Relaxed structures from a DFT study of these cases:
- solid Nb(acac)(OMe)4; molecular crystal, 8 formula units per primitive cell, hypothetical packing copied from the Ta analogue
- gaseous Nb(acac)(OMe)4; 8 formula units per primitive cell, hypothetical packing copied from the Ta analogue

They can include metastable forms, forms that only their symmetry keeps from distorting, and reference structures, such as a clean host or a free molecule. Many lattices were held, and may come from another functional.

The crystal (NbC9H19O6), relaxed in rev-vdW-DF2 with the lattice free:
{"group": "Pbca", "cell": {"a": 7.321, "b": 14.222, "c": 23.942}, "sites": [["C", "8c", 0.0055, 0.1755, 0.3902], ["C", "8c", 0.025, 0.1763, 0.1741], ["C", "8c", 0.0562, 0.7145, 0.4658], ["C", "8c", 0.0847, 0.6117, 0.2895], ["C", "8c", 0.1244, 0.0674, 0.8874], ["C", "8c", 0.1846, 0.707, 0.124], ["C", "8c", 0.1988, 0.1491, 0.1554], ["C", "8c", 0.2231, 0.0098, 0.519], ["C", "8c", 0.2452, 0.1312, 0.7318], ["H", "8c", 0.0064, 0.5496, 0.2764], ["H", "8c", 0.0281, 0.1829, 0.4356], ["H", "8c", 0.0313, 0.1024, 0.3779], ["H", "8c", 0.0374, 0.0924, 0.8528], ["H", "8c", 0.074, 0.5025, 0.4004], ["H", "8c", 0.0842, 0.1907, 0.0242], ["H", "8c", 0.1052, 0.2222, 0.3695], ["H", "8c", 0.1114, 0.117, 0.9227], ["H", "8c", 0.1137, 0.6665, 0.434], ["H", "8c", 0.1281, 0.5223, 0.5176], ["H", "8c", 0.1294, 0.6661, 0.7165], ["H", "8c", 0.1314, 0.6503, 0.2522], ["H", "8c", 0.1398, 0.7096, 0.5041], ["H", "8c", 0.1562, 0.0548, 0.4873], ["H", "8c", 0.1599, 0.185, 0.7526], ["H", "8c", 0.1959, 0.5644, 0.0084], ["H", "8c", 0.2082, 0.5879, 0.3118], ["H", "8c", 0.2158, 0.5779, 0.7631], ["H", "8c", 0.2473, 0.079, 0.1666], ["Nb", "8c", 0.0375, 0.1221, 0.6174], ["O", "8c", 0.0504, 0.7437, 0.8374], ["O", "8c", 0.0544, 0.6922, 0.9461], ["O", "8c", 0.1501, 0.0888, 0.6873], ["O", "8c", 0.1556, 0.03, 0.5727], ["O", "8c", 0.1917, 0.5608, 0.8699], ["O", "8c", 0.2285, 0.71, 0.6068]]}

A free molecule (9 C, 19 H, 1 Nb and 6 O atoms), relaxed in rev-vdW-DF2:
35
pbc="F F F"
H -2.956 -1.308 -0.72
H 3.054 3.393 -1.561
H 1.462 2.887 -2.218
H 1.581 3.49 -0.53
H 2.045 -2.905 -2.156
H 0.571 -1.937 -2.482
H 0.666 -2.962 -1.011
H -0.968 2.844 2.044
H -1.457 1.121 1.97
H -1.552 2.145 0.5
H 3.378 -0.093 3.444
H 1.822 -0.981 3.334
H 1.83 0.816 3.309
H -2.335 1.555 -2.564
H -3.202 -0.013 -2.658
H -1.656 0.24 -3.534
H -1.325 -3.322 1.58
H -2.953 -2.685 1.178
H -2.004 -1.998 2.536
O -0.241 0.518 -1.312
O -0.094 -1.061 0.955
O 2.339 1.593 -0.866
O 1.815 -1.239 -0.981
O 0.359 1.597 1.09
O 2.498 -0.113 1.583
C -1.951 -0.936 -0.525
C -1.411 0 -1.423
C -1.279 -1.416 0.61
C 2.097 2.906 -1.314
C 1.246 -2.307 -1.688
C -0.962 1.939 1.413
C 2.375 -0.09 2.986
C -2.214 0.461 -2.61
C -1.946 -2.415 1.519
Nb 1.369 0.274 0.103

A free molecule (9 C, 19 H, 1 Nb and 6 O atoms), relaxed in rev-vdW-DF2:
35
pbc="F F F"
H 0.311 2.361 -2.267
H -3.375 -2 0.22
H -2.194 -3.313 -0.113
H -3.218 -3.372 1.367
H -0.773 2.338 3.012
H -1.338 2.25 1.313
H 0.415 2.386 1.669
H 0.684 -3.014 -2.363
H 1.449 -1.411 -2.119
H -0.301 -1.522 -2.499
H 2.525 -1.896 3.692
H 1.72 -0.29 3.572
H 3.014 -0.738 2.41
H -3.022 1.899 -1.419
H -2.687 0.683 -2.659
H -1.97 2.32 -2.81
H 3.411 1.054 -1.416
H 3.078 2.289 -0.195
H 2.616 2.588 -1.902
O -1.331 0.111 -0.45
O 1.381 0.268 0.085
O -1.682 -2.004 1.407
O -0.443 0.542 2.071
O 0.239 -2.094 -0.581
O 1.197 -1.684 2.134
C 0.208 1.579 -1.516
C -1.07 1.034 -1.304
C 1.361 1.178 -0.82
C -2.665 -2.708 0.684
C -0.538 1.939 2.01
C 0.53 -2.003 -1.949
C 2.161 -1.124 2.995
C -2.245 1.526 -2.105
C 2.687 1.827 -1.115
Nb -0.131 -0.998 0.958
